Relaxed point defects in GeSi11C12 (P31m)

Each is one defect in a periodic cell, named by the atoms that it adds and removes. Nearby atoms may have rearranged, and its site needn't be the most stable one. Unless it was free, the lattice is the bulk crystal's, which may come from another functional.

One interstitial Ge atom (C48Ge5Si44, charge +4), relaxed in r2SCAN:
97
Lattice="0 0 10.1211 10.7022 0 0 5.3511 9.2684 0" pbc="T T T"
Si 2.652 1.542 0.013
Si 8.063 1.54 0.02
Si 5.356 3.102 0.013
Ge 8.03 4.626 0
Ge 13.352 4.667 0.026
Si 8.003 7.684 0.02
Ge 10.709 9.247 0.015
Ge 5.346 9.256 0.002
C 2.664 1.539 1.908
C 8.039 1.539 1.897
C 5.352 3.091 1.909
C 10.696 3.083 1.884
C 5.349 6.176 1.884
C 10.699 6.169 1.883
C 8.015 7.705 1.897
C 13.376 7.714 1.884
C 8.025 4.631 1.959
C 13.368 4.639 1.972
C 10.702 9.256 1.983
C 16.048 9.262 1.96
Si 4.453 1.545 2.462
Si 9.817 1.543 2.539
Si 7.159 3.081 2.512
Si 12.462 3.1 2.512
Si 9.814 4.627 2.529
Si 4.452 4.655 2.513
Si 7.123 6.168 2.538
Si 12.474 6.187 2.538
Si 4.453 7.712 2.53
Si 9.793 7.685 2.509
Si 7.122 9.24 2.513
Si 12.52 9.259 2.508
C 4.456 1.541 4.413
C 9.811 1.54 4.437
C 7.177 3.089 4.414
C 12.45 3.116 4.413
C 9.813 4.627 4.428
C 4.447 4.671 4.414
C 7.128 6.171 4.436
C 12.48 6.179 4.436
C 4.456 7.714 4.428
C 9.79 7.669 4.411
C 7.106 9.226 4.414
C 12.54 9.253 4.409
Si 2.48 1.539 4.908
Si 5.443 3.245 4.907
Si 10.797 9.099 4.881
Si 8.043 1.54 5.047
Si 13.365 4.644 5.05
Si 8.013 7.701 5.047
Si 10.669 3.092 5.051
Si 8.048 4.649 5.054
Si 10.705 6.143 5.051
Si 5.354 6.202 5.052
Si 13.398 7.696 5.052
Si 16.022 9.252 5.055
Ge 4.461 1.527 6.314
C 2.659 1.539 6.94
C 8.075 1.539 6.931
C 5.353 3.089 6.94
C 10.71 3.09 6.932
C 5.334 6.164 6.933
C 10.685 6.181 6.932
C 7.998 7.674 6.931
C 13.376 7.732 6.932
C 8.023 4.615 6.955
C 13.348 4.672 6.955
C 5.358 9.255 6.956
C 10.708 9.254 6.972
Si 11.528 1.549 7.599
Si 8.943 3.085 7.587
Si 11.554 4.643 7.586
Si 6.257 4.683 7.599
Si 8.917 6.158 7.587
Si 14.269 6.208 7.587
Si 6.221 7.691 7.587
Si 11.627 7.652 7.595
Si 14.275 9.253 7.588
Si 6.439 1.554 7.718
Si 3.469 3.237 7.717
Si 8.797 9.099 7.72
C 0.923 1.597 9.462
C 6.287 1.6 9.526
C 3.59 3.039 9.519
C 8.952 3.027 9.464
C 6.171 4.628 9.463
C 11.52 4.631 9.463
C 8.945 6.23 9.464
C 14.297 6.235 9.463
C 6.269 7.658 9.464
C 11.622 7.662 9.462
C 8.838 9.253 9.527
C 14.202 9.264 9.465
Si 10.697 3.09 10.114
Si 5.342 6.179 10.114
Si 10.692 6.168 10.113
Si 13.381 7.721 10.114

One interstitial Ge atom (C48Ge5Si44, charge +2), loosely relaxed in r2SCAN:
97
Lattice="0 0 10.1211 10.7022 0 0 5.3511 9.2684 0" pbc="T T T"
Ge 5.423 0.007 0.033
Si 10.683 3.136 0.022
Ge 8.03 4.623 0.005
Ge 13.383 4.659 0.005
Si 5.331 6.147 0.022
Ge 10.537 0.007 0.132
Si 2.76 1.67 0.101
Si 8.112 7.612 0.103
C 2.689 1.562 1.935
C 8.031 1.556 1.888
C 5.361 3.096 1.888
C 10.703 3.105 1.904
C 5.352 6.177 1.904
C 10.713 6.186 1.888
C 8.043 7.718 1.937
C 13.384 7.728 1.888
C 5.368 0.007 1.982
C 10.695 0.008 2.027
C 2.68 4.643 1.965
C 8.031 4.64 1.965
Si 7.165 0.007 2.549
Si 7.138 3.093 2.548
Si 4.465 4.628 2.546
Si 9.816 4.655 2.547
Si 12.491 6.19 2.548
Si 1.801 0.006 2.557
Si 4.488 1.561 2.559
Si 9.797 1.581 2.564
Si 12.481 3.112 2.558
Si 7.129 6.169 2.56
Si 4.447 7.701 2.564
Si 9.842 7.72 2.56
C 1.795 0.006 4.436
C 7.167 0.007 4.431
C 4.479 1.551 4.436
C 9.81 1.573 4.438
C 7.14 3.094 4.438
C 12.48 3.102 4.436
C 4.461 4.623 4.429
C 9.812 4.659 4.43
C 7.13 6.18 4.438
C 12.491 6.188 4.438
C 4.459 7.71 4.438
C 9.832 7.73 4.437
Si 5.386 0.007 5.033
Si 10.688 0.008 5.021
Si 2.69 1.564 5.024
Si 10.694 3.123 5.029
Si 5.342 6.159 5.027
Si 8.043 7.718 5.025
Si 8.031 1.557 5.059
Si 5.36 3.094 5.058
Si 8.029 4.64 5.061
Si 13.379 4.641 5.06
Si 10.712 6.188 5.059
Si 13.383 7.725 5.059
C 5.42 0.008 6.93
C 10.643 0.006 6.908
C 2.708 1.598 6.899
C 8.032 1.564 6.939
C 5.363 3.091 6.94
C 10.671 3.161 6.906
C 5.319 6.12 6.904
C 10.714 6.192 6.941
C 8.059 7.685 6.9
C 13.382 7.719 6.939
C 8.023 4.638 6.964
C 13.373 4.644 6.963
Si 3.672 0.009 7.449
Si 11.549 1.663 7.435
Si 6.195 7.618 7.43
Si 8.879 0.007 7.554
Si 6.266 1.574 7.568
Si 3.591 3.111 7.562
Si 8.911 3.096 7.57
Si 6.237 4.622 7.571
Si 11.587 4.662 7.571
Si 8.942 6.172 7.563
Si 14.261 6.188 7.569
Si 11.616 7.71 7.568
Ge 1.751 0.003 8.701
C 3.555 0.007 9.506
C 8.804 0.007 9.453
C 6.274 1.616 9.459
C 11.628 1.643 9.495
C 8.959 3.031 9.459
C 3.628 3.077 9.459
C 6.19 4.649 9.46
C 11.542 4.635 9.46
C 8.979 6.206 9.46
C 14.31 6.252 9.458
C 6.276 7.639 9.498
C 11.625 7.667 9.458
Si 8.015 1.567 10.115
Si 5.373 3.109 10.116
Si 10.725 6.174 10.116
Si 13.366 7.715 10.115

One interstitial Ge atom (C48Ge5Si44, charge +3, atomic moments summing to 0.6 μB), loosely relaxed in r2SCAN:
97
Lattice="0 0 10.1211 10.7022 0 0 5.3511 9.2684 0" pbc="T T T"
Ge 5.422 0.007 0.023
Si 8.012 1.569 -0.001
Si 5.373 3.111 0.001
Si 10.682 3.132 0.013
Ge 8.03 4.623 0.01
Ge 13.381 4.659 0.009
Si 5.332 6.15 0.013
Si 10.724 6.171 0.001
Si 13.362 7.713 -0.001
Ge 10.523 0.007 0.145
Si 2.764 1.674 0.109
Si 8.115 7.608 0.11
C 2.69 1.563 1.937
C 8.034 1.555 1.891
C 5.362 3.096 1.89
C 10.707 3.099 1.895
C 5.355 6.184 1.895
C 10.713 6.187 1.89
C 8.04 7.72 1.938
C 13.384 7.727 1.89
C 5.362 0.007 1.971
C 10.698 0.007 2.031
C 8.03 4.638 1.967
C 13.381 4.644 1.967
Si 7.164 0.007 2.544
Si 4.465 4.628 2.541
Si 9.816 4.654 2.541
Si 1.804 0.007 2.555
Si 4.487 1.562 2.559
Si 9.799 1.579 2.566
Si 7.139 3.091 2.55
Si 12.482 3.112 2.559
Si 7.131 6.169 2.559
Si 12.49 6.19 2.55
Si 4.447 7.703 2.566
Si 9.838 7.72 2.559
C 1.797 0.007 4.435
C 7.164 0.007 4.428
C 4.477 1.552 4.44
C 9.813 1.569 4.444
C 7.14 3.092 4.44
C 12.483 3.101 4.441
C 4.462 4.624 4.425
C 9.812 4.658 4.425
C 7.131 6.181 4.441
C 12.491 6.189 4.44
C 4.461 7.714 4.444
C 9.828 7.73 4.44
Si 5.386 0.007 5.025
Si 10.7 0.007 5.017
Si 2.688 1.56 5.018
Si 10.693 3.126 5.021
Si 5.342 6.157 5.022
Si 8.039 7.722 5.018
Si 8.031 1.556 5.057
Si 5.361 3.095 5.056
Si 8.03 4.638 5.059
Si 13.381 4.644 5.058
Si 10.712 6.187 5.056
Si 13.382 7.726 5.057
C 5.427 0.007 6.927
C 10.676 0.007 6.936
C 2.697 1.577 6.915
C 8.037 1.56 6.939
C 5.36 3.087 6.94
C 10.667 3.168 6.903
C 5.315 6.114 6.903
C 10.711 6.195 6.94
C 8.047 7.706 6.916
C 13.387 7.723 6.939
C 8.022 4.642 6.963
C 13.373 4.64 6.963
Si 3.689 0.008 7.433
Si 11.543 1.685 7.418
Si 6.19 7.598 7.417
Si 8.882 0.007 7.567
Si 6.27 1.574 7.568
Si 3.591 3.111 7.573
Si 8.907 3.097 7.57
Si 6.237 4.617 7.571
Si 11.588 4.666 7.571
Si 8.942 6.173 7.572
Si 14.258 6.186 7.57
Si 11.621 7.709 7.568
Ge 1.743 0.006 8.705
C 3.523 0.008 9.496
C 8.801 0.007 9.46
C 0.938 1.615 9.482
C 6.271 1.617 9.458
C 8.959 3.03 9.457
C 3.627 3.076 9.464
C 11.542 4.631 9.459
C 6.19 4.652 9.459
C 8.978 6.207 9.464
C 14.31 6.253 9.458
C 6.288 7.667 9.483
C 11.621 7.666 9.458
